Relaxed structures: R-3m KYS2(10-14) on P-3m1 CaI2(0001)

2 cells of KYS2(10-14) on 4 of CaI2(0001), with [1-210] along [1-100]; the film is strained by +3.6% and −3.8% in the plane and +0.0% along its normal. The learned potential PET-MAD placed the film on the substrate, for up to three pairs of terminations. DFT then relaxed up to 6 Å on each side of the interface, with the rest of the substrate held and the rest of the film rigid, and the same atoms of each slab alone.

The interface (12 Ca, 24 I, 14 K, 28 S and 14 Y atoms), relaxed in r2SCAN+rVV10:
92
Lattice="0 7.7468 0 -8.9453 0 0 0 0 51.84" pbc="T T F"
I -6.711 1.289 6.527
I -2.238 1.289 6.527
I -4.475 5.162 6.527
I -0.002 5.162 6.527
Ca -6.713 3.868 8.293
Ca -2.24 3.868 8.293
Ca -4.476 7.742 8.293
Ca -0.004 7.742 8.293
I -4.473 2.583 10.07
I -0.001 2.583 10.07
I -6.71 6.456 10.07
I -2.237 6.456 10.07
I -6.709 1.291 13.535
I -2.236 1.291 13.535
I -4.473 5.165 13.535
I 0 5.165 13.535
Ca -4.473 0 15.314
Ca 0 0 15.314
Ca -6.709 3.873 15.314
Ca -2.236 3.873 15.314
I -4.473 2.582 17.093
I 0 2.582 17.093
I -6.709 6.456 17.093
I -2.236 6.456 17.093
I -6.717 1.236 20.497
I -2.255 1.269 20.518
I -4.46 5.153 20.504
I -0.03 5.168 20.499
Ca -6.723 3.836 22.214
Ca -2.239 3.856 22.287
Ca -4.478 7.726 22.289
Ca -0.025 7.734 22.297
I -8.935 2.572 24
I -4.497 2.567 24.046
I -6.721 6.406 24.01
I -2.258 6.428 24.097
S -0.18 0.578 27.386
K -6.523 2.514 27.351
S -0.179 4.455 27.399
K -6.529 6.388 27.503
S -3.941 0.583 27.701
S -3.939 4.448 27.702
Y -1.991 6.389 27.726
Y -1.986 2.515 27.765
S -2.124 2.513 30.405
S -2.127 6.388 30.39
K -8.502 0.578 30.471
Y -4.086 0.576 30.465
K -8.503 4.449 30.477
Y -4.085 4.452 30.465
S -5.997 2.514 30.616
S -5.997 6.387 30.632
S -4.093 0.577 33.244
S -4.093 4.45 33.244
Y -6.026 2.513 33.411
K -1.555 2.515 33.411
Y -6.026 6.386 33.411
K -1.555 6.388 33.411
S -7.962 0.58 33.579
S -7.962 4.453 33.579
S -6.04 2.513 36.182
S -6.04 6.387 36.182
Y -7.973 0.576 36.349
K -3.502 0.578 36.349
Y -7.973 4.449 36.349
K -3.502 4.451 36.349
S -0.963 2.517 36.517
S -0.963 6.39 36.517
S -7.986 0.577 39.119
S -7.986 4.45 39.119
K -5.448 2.515 39.287
Y -0.974 2.513 39.286
K -5.448 6.388 39.287
Y -0.974 6.386 39.286
S -2.91 0.58 39.455
S -2.91 4.453 39.455
S -1.004 2.515 42.073
S -1.004 6.388 42.073
K -7.448 0.578 42.235
Y -2.912 0.575 42.238
Y -2.912 4.449 42.238
K -7.448 4.451 42.235
S -4.881 2.514 42.293
S -4.881 6.388 42.293
Y -5.021 2.514 44.941
Y -5.021 6.387 44.941
S -3.057 0.578 44.988
S -3.057 4.451 44.988
S -6.82 0.578 45.307
K -0.454 2.515 45.293
S -6.82 4.451 45.307
K -0.454 6.388 45.293

The strained slab of R-3m KYS2(10-14) alone (14 K, 28 S and 14 Y atoms), relaxed in r2SCAN+rVV10:
56
Lattice="0 7.7468 0 -8.9453 0 0 0 0 32" pbc="T T F"
S -0.173 0.574 7.044
K -6.529 2.512 7.042
S -0.174 4.447 7.04
K -6.527 6.384 7.039
S -3.928 0.573 7.357
Y -1.975 2.51 7.42
S -3.928 4.447 7.357
Y -1.974 6.384 7.421
K -8.489 0.573 10.129
Y -4.082 0.573 10.121
S -2.116 2.51 10.062
K -8.487 4.447 10.125
Y -4.082 4.446 10.121
S -2.116 6.383 10.062
S -5.989 2.509 10.274
S -5.989 6.383 10.273
S -4.083 0.572 12.9
S -4.083 4.445 12.9
Y -6.016 2.508 13.067
K -1.545 2.51 13.067
Y -6.016 6.381 13.067
K -1.545 6.383 13.067
S -7.952 0.575 13.235
S -7.952 4.448 13.235
S -6.03 2.508 15.838
S -6.03 6.382 15.838
Y -7.963 0.571 16.005
K -3.492 0.573 16.005
Y -7.963 4.444 16.005
K -3.492 4.446 16.005
S -0.954 2.512 16.173
S -0.954 6.385 16.173
S -7.976 0.572 18.775
S -7.976 4.445 18.775
K -5.439 2.51 18.942
Y -0.965 2.508 18.942
K -5.439 6.383 18.942
Y -0.965 6.381 18.942
S -2.9 0.575 19.11
S -2.9 4.448 19.11
S -0.995 2.51 21.729
S -0.995 6.383 21.729
K -7.438 0.573 21.89
Y -2.902 0.57 21.894
S -4.872 2.509 21.948
K -7.438 4.446 21.89
Y -2.902 4.444 21.894
S -4.872 6.383 21.948
S -3.048 0.573 24.644
Y -5.011 2.509 24.596
S -3.048 4.446 24.644
Y -5.011 6.382 24.596
K -0.445 2.51 24.949
K -0.445 6.383 24.949
S -6.81 0.573 24.962
S -6.81 4.446 24.962
